Relaxed structures: Pnma YCuS2(100) on F-43m CdTe(100)

5 cells of YCuS2(100) on 6 of CdTe(100), with [001] along [001]; the film is strained by +4.8% and −0.4% in the plane and −2.4% along its normal. The learned potential PET-MAD placed the film on the substrate, for up to three pairs of terminations. DFT then relaxed up to 6 Å on each side of the interface, with the rest of the substrate held and the rest of the film rigid, and the same atoms of each slab alone.

The interface (42 Cd, 30 Cu, 60 S, 42 Te and 30 Y atoms), relaxed in r2SCAN+rVV10:
204
Lattice="4.6152 4.6152 0 -13.8457 13.8457 0 0 0 56" pbc="T T F"
Te -0.024 2.299 6.773
Te -4.64 6.915 6.773
Te -9.255 11.53 6.773
Cd 0.002 0.595 8.844
Cd 0.013 4.02 8.834
Cd -4.614 5.21 8.844
Cd -4.602 8.635 8.834
Cd -9.229 9.825 8.844
Cd -9.217 13.25 8.834
Te -2.304 4.622 10.358
Te 2.309 4.622 10.369
Te -6.919 9.237 10.358
Te -2.306 9.238 10.369
Te -11.534 13.852 10.358
Te -6.921 13.853 10.369
Cd -2.283 6.926 12.013
Cd 2.286 6.935 12.015
Cd -6.898 11.541 12.013
Cd -2.329 11.551 12.015
Cd -11.514 16.157 12.013
Cd -6.944 16.166 12.015
Te 0 2.308 13.635
Te -4.615 6.923 13.635
Te 0 6.923 13.635
Te -9.23 11.538 13.635
Te -4.615 11.538 13.635
Te -9.23 16.153 13.635
Cd 0 0 15.267
Cd -4.615 4.615 15.267
Cd 0 4.615 15.267
Cd -9.23 9.23 15.267
Cd -4.615 9.23 15.267
Cd -9.23 13.846 15.267
Te -2.308 4.615 16.899
Te 2.308 4.615 16.899
Te -6.923 9.23 16.899
Te -2.308 9.23 16.899
Te -11.538 13.846 16.899
Te -6.923 13.846 16.899
Cd -2.308 2.308 18.53
Cd 2.308 2.308 18.53
Cd -6.923 6.923 18.53
Cd -2.308 6.923 18.53
Cd -11.538 11.538 18.53
Cd -6.923 11.538 18.53
Te 0 2.308 20.162
Te -4.615 6.923 20.162
Te 0 6.923 20.162
Te -9.23 11.538 20.162
Te -4.615 11.538 20.162
Te -9.23 16.153 20.162
Cd 0 0 21.794
Cd -4.615 4.615 21.794
Cd 0 4.615 21.794
Cd -9.23 9.23 21.794
Cd -4.615 9.23 21.794
Cd -9.23 13.846 21.794
Te -2.308 4.615 23.425
Te 2.308 4.615 23.425
Te -6.923 9.23 23.425
Te -2.308 9.23 23.425
Te -11.538 13.846 23.425
Te -6.923 13.846 23.425
Cd -6.836 6.921 24.965
Cd -1.996 6.915 24.974
Cd 2.208 2.303 25.087
Cd 2.257 6.9 25.094
Cd -11.405 11.537 25.148
Cd -7.086 11.528 25.053
Te -4.483 6.697 26.406
Te -4.599 11.752 26.481
Te -9.242 16.307 26.611
Te -0.068 2.356 26.828
Te 0.057 7.347 26.767
Te -9.138 11.435 27.002
Cd -4.76 9.226 27.419
Cd -0.773 4.955 27.73
Cd -9.379 14.095 28.254
Cd 4.517 4.649 28.513
Cd -8.917 8.97 28.613
Cd -5.175 5.855 29.104
Te -6.309 8.482 29.57
Te -2.701 4.79 29.651
Te -11.544 13.379 29.733
S 3.182 3.82 30.66
S -2.259 9.311 30.692
S -5.11 12.213 30.738
S -7.884 14.717 30.652
S 0.54 6.51 30.835
Y -1.873 6.843 31.692
Y -4.654 9.759 31.738
Y -10.282 15.214 31.681
Y 0.832 4.193 31.864
Y -7.493 12.472 31.886
Cu 3.946 4.476 32.739
Cu -1.575 10.014 32.798
Cu -4.348 12.823 32.822
Cu -7.184 15.537 32.753
S 1.018 1.564 32.926
S -4.487 7.129 32.899
Cu 1.184 7.227 32.9
S -7.262 9.902 32.951
S -10.044 12.607 32.981
S -1.708 4.311 33.051
Cu -3.727 5.127 34.04
S 1.993 5.237 34.044
Cu -6.445 7.906 34.018
S -0.815 8.049 34.019
S -3.561 10.84 34.002
Cu -12.039 13.429 34.032
S -6.351 13.596 34.013
S -9.119 16.333 33.96
Cu -0.93 2.316 34.06
Cu -9.245 10.658 34.052
Y 2.191 2.716 35.237
Y -3.329 8.258 35.214
Y -8.897 13.812 35.245
Y -0.577 5.507 35.257
Y -6.106 11.024 35.26
S -0.289 3.009 36.157
S -3.058 5.778 36.157
S -5.827 8.547 36.157
S -8.596 11.316 36.157
S -11.366 14.085 36.157
S 3.405 3.932 37.336
S 0.636 6.701 37.336
S -2.134 9.47 37.336
S -4.903 12.239 37.336
S -7.672 15.009 37.336
Y -1.488 1.804 38.25
Y -4.257 4.573 38.25
Y -7.026 7.342 38.25
Y -9.795 10.111 38.25
Y -12.564 12.88 38.25
Cu 2.73 3.266 39.428
Cu -0.039 6.035 39.428
Cu -2.809 8.804 39.428
Cu -5.578 11.573 39.428
Cu -8.347 14.342 39.428
S 1.019 1.56 39.496
S -1.75 4.329 39.496
S -4.519 7.098 39.496
S -7.288 9.867 39.496
S -10.057 12.636 39.496
S 1.954 5.257 40.535
S -0.815 8.027 40.535
S -3.584 10.796 40.535
S -6.354 13.565 40.535
S -9.123 16.334 40.535
Cu 0.245 3.552 40.605
Cu -2.525 6.321 40.605
Cu -5.294 9.09 40.605
Cu -8.063 11.859 40.605
Cu -10.832 14.629 40.605
Y -0.15 0.4 41.778
Y -2.92 3.169 41.778
Y -5.689 5.939 41.778
Y -8.458 8.708 41.778
Y -11.227 11.477 41.778
S -0.428 2.886 42.697
S -3.197 5.655 42.697
S -5.966 8.424 42.697
S -8.736 11.193 42.697
S -11.505 13.963 42.697
S 3.264 3.811 43.873
S 0.495 6.58 43.873
S -2.274 9.349 43.873
S -5.044 12.118 43.873
S -7.813 14.887 43.873
Y 0.782 4.097 44.775
Y -1.987 6.866 44.775
Y -4.756 9.635 44.775
Y -7.525 12.404 44.775
Y -10.295 15.173 44.775
S 0.987 1.531 45.947
S -1.782 4.301 45.947
S -4.551 7.07 45.947
S -7.32 9.839 45.947
S -10.089 12.608 45.947
Cu 3.906 4.45 45.996
Cu 1.137 7.219 45.996
Cu -1.632 9.988 45.996
Cu -4.401 12.757 45.996
Cu -7.17 15.527 45.996
S 1.924 5.238 47.101
S -0.845 8.007 47.101
S -3.614 10.776 47.101
S -6.383 13.545 47.101
S -9.152 16.314 47.101
Cu -0.973 2.335 47.171
Cu -3.742 5.104 47.171
Cu -6.511 7.873 47.171
Cu -9.28 10.642 47.171
Cu -12.049 13.412 47.171
Y 2.025 2.565 48.166
Y -0.744 5.334 48.166
Y -3.513 8.103 48.166
Y -6.282 10.873 48.166
Y -9.052 13.642 48.166
S -0.276 3.032 49.238
S -3.046 5.801 49.238
S -5.815 8.57 49.238
S -8.584 11.339 49.238
S -11.353 14.108 49.238

The strained slab of Pnma YCuS2(100) alone (30 Cu, 60 S and 30 Y atoms), relaxed in r2SCAN+rVV10:
120
Lattice="4.6152 4.6152 0 -13.8457 13.8457 0 0 0 32" pbc="T T F"
S 3.295 3.828 6.792
S 0.527 6.597 6.793
S -2.242 9.366 6.791
S -5.011 12.136 6.792
S -7.781 14.905 6.792
Y 0.971 4.272 7.842
Y -1.797 7.042 7.842
Y -4.566 9.811 7.841
Y -7.336 12.58 7.842
Y -10.105 15.349 7.842
S 1.065 1.597 8.892
S -1.704 4.367 8.892
Cu 3.979 4.518 8.863
S -4.472 7.136 8.892
Cu 1.21 7.283 8.865
S -7.241 9.905 8.892
Cu -1.557 10.06 8.86
S -10.011 12.674 8.892
Cu -4.326 12.825 8.862
Cu -7.097 15.595 8.863
Cu -0.906 2.402 10.018
Cu -3.677 5.166 10.02
Cu -6.445 7.936 10.019
Cu -9.214 10.706 10.019
Cu -11.984 13.474 10.019
S 2.007 5.307 10.076
S -0.763 8.076 10.076
S -3.532 10.845 10.075
S -6.301 13.614 10.076
S -9.07 16.383 10.076
Y 2.206 2.736 11.238
Y -0.563 5.505 11.238
Y -3.332 8.274 11.238
Y -6.101 11.043 11.238
Y -8.871 13.812 11.238
S -0.276 3.022 12.145
S -3.045 5.792 12.145
S -5.815 8.561 12.145
S -8.584 11.33 12.145
S -11.353 14.099 12.145
S 3.417 3.946 13.324
S 0.648 6.715 13.324
S -2.121 9.484 13.324
S -4.89 12.253 13.324
S -7.659 15.022 13.324
Y -1.475 1.817 14.238
Y -4.244 4.587 14.238
Y -7.013 7.356 14.238
Y -9.782 10.125 14.238
Y -12.552 12.894 14.238
Cu 2.742 3.279 15.416
Cu -0.027 6.048 15.416
Cu -2.796 8.818 15.416
Cu -5.565 11.587 15.416
Cu -8.334 14.356 15.416
S 1.032 1.573 15.484
S -1.737 4.343 15.484
S -4.506 7.112 15.484
S -7.275 9.881 15.484
S -10.044 12.65 15.484
S 1.966 5.271 16.522
S -0.803 8.04 16.522
S -3.572 10.809 16.522
S -6.341 13.578 16.522
S -9.11 16.348 16.522
Cu 0.257 3.565 16.593
Cu -2.512 6.335 16.593
Cu -5.281 9.104 16.593
Cu -8.05 11.873 16.593
Cu -10.819 14.642 16.593
Y -0.138 0.414 17.766
Y -2.907 3.183 17.766
Y -5.676 5.952 17.766
Y -8.445 8.721 17.766
Y -11.214 11.49 17.766
S -0.415 2.9 18.685
S -3.185 5.669 18.685
S -5.954 8.438 18.685
S -8.723 11.207 18.685
S -11.492 13.976 18.685
S 3.276 3.824 19.861
S 0.507 6.593 19.861
S -2.262 9.362 19.861
S -5.031 12.131 19.861
S -7.8 14.9 19.861
Y 0.795 4.11 20.762
Y -1.974 6.88 20.762
Y -4.744 9.649 20.762
Y -7.513 12.418 20.762
Y -10.282 15.187 20.762
S 1 1.545 21.935
S -1.769 4.314 21.935
S -4.538 7.083 21.935
S -7.307 9.852 21.935
S -10.076 12.621 21.935
Cu 3.919 4.463 21.984
Cu 1.15 7.233 21.984
Cu -1.619 10.002 21.984
Cu -4.388 12.771 21.984
Cu -7.158 15.54 21.984
S 1.937 5.251 23.089
S -0.832 8.02 23.089
S -3.601 10.789 23.089
S -6.37 13.559 23.089
S -9.139 16.328 23.089
Cu -0.96 2.349 23.159
Cu -3.729 5.118 23.159
Cu -6.498 7.887 23.159
Cu -9.267 10.656 23.159
Cu -12.036 13.425 23.159
Y 2.038 2.579 24.154
Y -0.731 5.348 24.154
Y -3.501 8.117 24.154
Y -6.27 10.886 24.154
Y -9.039 13.655 24.154
S -0.264 3.045 25.226
S -3.033 5.815 25.226
S -5.802 8.584 25.226
S -8.571 11.353 25.226
S -11.34 14.122 25.226

The interface (42 Cd, 30 Cu, 60 S, 42 Te and 30 Y atoms), relaxed in r2SCAN+rVV10:
204
Lattice="4.6152 4.6152 0 -13.8457 13.8457 0 0 0 53.76" pbc="T T F"
Cd 2.305 2.304 6.518
Cd -2.311 6.919 6.518
Te 0.319 6.923 6.549
Cd -6.926 11.534 6.518
Te -4.296 11.539 6.549
Te -8.912 16.154 6.549
Te -0.323 2.311 6.554
Te -4.938 6.926 6.554
Te -9.553 11.541 6.554
Cd 0 0.001 8.23
Cd -4.615 4.616 8.23
Cd 0 4.618 8.233
Cd -9.23 9.232 8.23
Cd -4.615 9.233 8.233
Cd -9.23 13.849 8.233
Te -2.309 4.63 9.88
Te 2.308 4.602 9.88
Te -6.925 9.245 9.88
Te -2.307 9.217 9.88
Te -6.922 13.833 9.88
Te -11.54 13.861 9.88
Cd -2.308 2.308 11.505
Cd 2.308 2.308 11.505
Cd -6.923 6.923 11.505
Cd -2.308 6.923 11.505
Cd -11.538 11.538 11.505
Cd -6.923 11.538 11.505
Te 0 2.308 13.137
Te -4.615 6.923 13.137
Te 0 6.923 13.137
Te -9.23 11.538 13.137
Te -4.615 11.538 13.137
Te -9.23 16.153 13.137
Cd 0 0 14.769
Cd -4.615 4.615 14.769
Cd 0 4.615 14.769
Cd -9.23 9.23 14.769
Cd -4.615 9.23 14.769
Cd -9.23 13.846 14.769
Te -2.308 4.615 16.4
Te 2.308 4.615 16.4
Te -6.923 9.23 16.4
Te -2.308 9.23 16.4
Te -11.538 13.846 16.4
Te -6.923 13.846 16.4
Cd -2.308 2.308 18.032
Cd 2.308 2.308 18.032
Cd -6.923 6.923 18.032
Cd -2.308 6.923 18.032
Cd -11.538 11.538 18.032
Cd -6.923 11.538 18.032
Te 0 2.308 19.664
Te -4.615 6.923 19.664
Te 0 6.923 19.664
Te -9.23 11.538 19.664
Te -4.615 11.538 19.664
Te -9.23 16.153 19.664
Cd 0 0 21.296
Cd -4.615 4.615 21.296
Cd 0 4.615 21.296
Cd -9.23 9.23 21.296
Cd -4.615 9.23 21.296
Cd -9.23 13.846 21.296
Te 2.282 4.588 22.867
Te -2.289 4.712 22.885
Te -2.323 9.146 22.949
Te -11.516 13.929 22.902
Te -6.899 9.267 22.967
Te -6.947 13.778 22.952
Cd 2.236 6.961 24.357
Cd -7.036 16.189 24.418
Cd -2.346 11.503 24.489
Cd 2.285 2.377 24.618
Cd -2.129 6.885 24.707
Cd -6.888 11.526 24.724
Te -0.15 1.964 26.018
Te -4.615 6.419 26.141
Te -9.415 11.24 26.17
Te -9.201 16.596 26.21
Te 0.203 7.194 26.309
Te -4.502 11.798 26.322
Cd -9.337 13.929 26.446
Cd -4.519 9.114 26.539
Cd 0.025 4.547 26.878
S -1.858 5.521 28.824
S -7.262 11.174 28.934
S -10.216 13.986 28.946
S 1.01 3.026 29.063
S -4.576 8.52 29.088
Y -4.309 5.952 29.575
Y -9.728 11.51 29.649
Y -12.609 14.371 29.821
Y -1.479 3.203 29.904
Y -7.024 8.814 29.924
S 3.267 5.23 30.949
Cu -1.224 6.248 30.905
S 0.464 7.98 30.9
S -2.249 10.773 30.912
S -5.053 13.555 30.914
S -7.801 16.316 30.891
Cu -6.734 11.808 31.036
Cu -9.502 14.647 31.013
Cu 1.563 3.544 31.171
Cu -3.969 9.164 31.168
S -3.237 7.004 31.998
S -8.771 12.59 32.047
Cu 1.242 6.036 32.057
Cu -1.514 8.719 32.069
Cu -4.264 11.606 32.051
Cu -7.052 14.307 32.058
S -11.52 15.355 32.131
Cu -9.774 17.073 32.054
S -0.469 4.314 32.157
S -5.979 9.853 32.202
Y -11.306 12.798 33.239
Y -0.236 1.728 33.297
Y -3.024 4.51 33.251
Y -5.762 7.263 33.254
Y -8.554 10.05 33.269
S 1.889 6.628 34.178
S -0.88 9.398 34.178
S -3.649 12.167 34.178
S -6.419 14.936 34.178
S -9.188 17.705 34.178
S 0.966 2.938 35.358
S -1.803 5.707 35.358
S -4.572 8.476 35.358
S -7.342 11.245 35.358
S -10.111 14.014 35.358
Y 0.684 5.43 36.272
Y -2.085 8.199 36.272
Y -4.855 10.968 36.272
Y -7.624 13.737 36.272
Y -10.393 16.506 36.272
Cu 0.299 2.263 37.449
Cu -2.47 5.032 37.449
Cu -5.239 7.801 37.449
Cu -8.008 10.57 37.449
Cu -10.777 13.339 37.449
S 3.209 5.168 37.518
S 0.44 7.937 37.518
S -2.329 10.706 37.518
S -5.099 13.475 37.518
S -7.868 16.244 37.518
Cu -2.183 2.547 38.626
S -0.478 4.256 38.556
Cu -4.953 5.316 38.626
S -3.247 7.025 38.556
Cu -7.722 8.085 38.626
S -6.016 9.794 38.556
Cu -10.491 10.854 38.626
S -8.785 12.563 38.556
Cu -13.26 13.623 38.626
S -11.554 15.332 38.556
Y 2.049 3.998 39.8
Y -0.72 6.767 39.8
Y -3.489 9.536 39.8
Y -6.258 12.305 39.8
Y -9.027 15.074 39.8
S 1.766 6.489 40.718
S -1.003 9.258 40.718
S -3.772 12.027 40.718
S -6.542 14.796 40.718
S -9.311 17.566 40.718
S 0.844 2.797 41.895
S -1.925 5.566 41.895
S -4.694 8.335 41.895
S -7.463 11.104 41.895
S -10.232 13.873 41.895
Y -1.639 3.084 42.796
Y -4.408 5.853 42.796
Y -7.177 8.622 42.796
Y -9.946 11.392 42.796
Y -12.715 14.161 42.796
Cu 1.484 3.439 44.018
S 3.18 5.136 43.968
Cu -1.286 6.208 44.018
S 0.411 7.905 43.968
Cu -4.055 8.977 44.018
S -2.358 10.674 43.968
Cu -6.824 11.747 44.018
S -5.127 13.443 43.968
Cu -9.593 14.516 44.018
S -7.896 16.212 43.968
S -0.498 4.227 45.123
S -3.267 6.996 45.123
S -6.036 9.765 45.123
S -8.805 12.534 45.123
S -11.574 15.303 45.123
Cu 1.215 5.945 45.192
Cu -1.554 8.714 45.192
Cu -4.324 11.483 45.192
Cu -7.093 14.252 45.192
Cu -9.862 17.021 45.192
Y -0.401 1.558 46.188
Y -3.17 4.327 46.188
Y -5.939 7.096 46.188
Y -8.709 9.865 46.188
Y -11.478 12.634 46.188
S 1.912 6.641 47.259
S -0.857 9.41 47.259
S -3.627 12.179 47.259
S -6.396 14.948 47.259
S -9.165 17.717 47.259
